Relaxed structures: SrPtPd2As

In SrPtPd2As, one Sr atom in 6 was replaced by Mg or La. All runs used one cell of 30 atoms, in which the atoms and the lattice relaxed.

Mg substituting for Sr in SrPtPd2As (C2/m), 1 in 6, relaxed in r2SCAN:
30
Lattice="5.8531 -0.0032 5.5894 -0.0032 5.8531 5.5894 -5.8624 -5.8624 5.6029" pbc="T T T"
Pd -1.461 -1.491 2.83
As 2.919 0.002 4.144
Pt 0.01 2.903 4.675
Sr -5.799 -5.814 5.628
Sr -2.938 -2.928 5.598
Sr -0.052 -0.068 5.569
Pt -3.203 0.001 6.473
Pt 2.946 -0.017 6.508
As -0.016 -2.992 7.042
As -0.009 2.93 7.039
Pd 1.431 -1.46 8.338
Pd -1.491 -1.449 8.319
Pd -1.5 1.421 8.302
Pd 1.428 1.409 8.34
Pd -4.376 -4.406 8.366
Pd -4.409 -1.445 8.448
Pd 4.397 1.449 8.386
Pd 1.472 4.373 8.386
Pd -1.435 -4.37 8.485
As -2.878 0.003 9.744
As 2.881 -0.02 9.709
Pt -0.014 -2.667 10.313
Pt -0.027 2.663 10.277
Sr -2.925 -2.921 11.217
Mg -0.024 0.007 11.188
Sr 2.905 2.908 11.159
Pt -2.679 0.01 12.099
As 0.004 -2.898 12.666
Pd -1.425 -1.445 14.035
Pd 1.433 1.475 14.057

Mg substituting for Sr in SrPtPd2As (C2/m), 1 in 6, relaxed in PBEsol:
30
Lattice="5.7896 -0.0022 5.5638 -0.0022 5.7896 5.5638 -5.7984 -5.7984 5.5757" pbc="T T T"
Pd -1.444 -1.471 2.818
As 2.886 0.004 4.133
Pt 0.011 2.867 4.641
Sr -0.051 -0.066 5.547
Sr -5.737 -5.751 5.596
Sr -2.905 -2.897 5.572
Sr 2.905 2.908 5.588
Pt -3.15 0.002 6.465
Pt 2.919 -0.017 6.491
As -0.013 -2.962 6.996
As -0.01 2.9 6.998
Pd -4.331 -4.358 8.325
Pd -1.475 -1.433 8.273
Pd 1.424 -1.447 8.296
Pd -1.486 1.409 8.261
Pd 1.42 1.399 8.298
Pd 4.349 1.435 8.348
Pd 1.457 4.327 8.348
Pd -1.422 -4.318 8.446
Pd -4.358 -1.436 8.411
As -2.843 0.001 9.711
As 2.849 -0.017 9.678
Pt -0.014 -2.654 10.242
Pt -0.024 2.661 10.206
Mg -0.023 0.009 11.136
Sr 2.876 2.879 11.107
Pt -2.676 0.009 12.065
As 0.003 -2.863 12.593
Pd -1.413 -1.434 13.973
Pd 1.419 1.46 13.998

La substituting for Sr in SrPtPd2As (C2/m), 1 in 6, relaxed in r2SCAN:
30
Lattice="5.9395 0.0014 5.5525 0.0014 5.9395 5.5525 -5.9391 -5.9391 5.5506" pbc="T T T"
Pd -1.463 -1.492 2.782
Pd 1.492 1.463 2.77
As 2.972 -0.003 4.098
Pt 0.005 2.962 4.636
Sr -0.008 -0.013 5.539
Sr -5.925 -5.931 5.564
Sr -2.971 -2.967 5.551
Sr 2.966 2.963 5.557
Pt -3.05 0.005 6.456
Pt 2.979 -0.003 6.468
As -0.008 -2.955 7.02
As 0.005 2.968 7.007
Pd -1.461 -4.463 8.348
Pd -4.495 -1.448 8.335
Pd -1.477 -1.443 8.312
Pd 1.449 -1.442 8.319
Pd -1.474 1.462 8.307
Pd 1.463 1.458 8.319
Pd 4.485 1.456 8.328
Pd 1.5 4.441 8.328
As -2.982 0.009 9.635
As 2.98 -0.004 9.628
Pt -0.004 -2.887 10.199
Pt 0.004 2.898 10.191
La -0.005 0.007 11.104
Sr 2.979 2.975 11.1
Pt -2.896 -0.001 12.016
As 0.006 -2.978 12.579
Pd -1.455 -1.461 13.888
Pd 1.445 1.48 13.895

La substituting for Sr in SrPtPd2As (C2/m), 1 in 6, relaxed in PBEsol:
30
Lattice="5.865 0.0016 5.5337 0.0016 5.865 5.5337 -5.8655 -5.8655 5.5326" pbc="T T T"
Pd -1.45 -1.474 2.772
Pd 1.474 1.45 2.762
As 2.935 -0.002 4.095
Pt 0.006 2.924 4.606
Sr -5.852 -5.857 5.544
Sr -2.935 -2.931 5.533
Sr -0.008 -0.013 5.522
Sr 2.93 2.926 5.539
Pt -3.006 0.005 6.451
Pt 2.941 -0.004 6.461
As -0.007 -2.921 6.982
As 0.003 2.93 6.972
Pd -1.444 -4.404 8.318
Pd -4.432 -1.436 8.307
Pd -1.464 -1.434 8.286
Pd 1.436 -1.432 8.292
Pd -1.459 1.444 8.281
Pd 1.447 1.442 8.291
Pd 4.421 1.446 8.3
Pd 1.481 4.386 8.3
As -2.943 0.007 9.618
As 2.941 -0.003 9.61
Pt -0.005 -2.857 10.149
Pt 0.003 2.868 10.141
La -0.005 0.006 11.067
Sr 2.94 2.937 11.061
Pt -2.866 -0.001 11.993
As 0.005 -2.94 12.523
Pd -1.44 -1.446 13.842
Pd 1.435 1.466 13.847
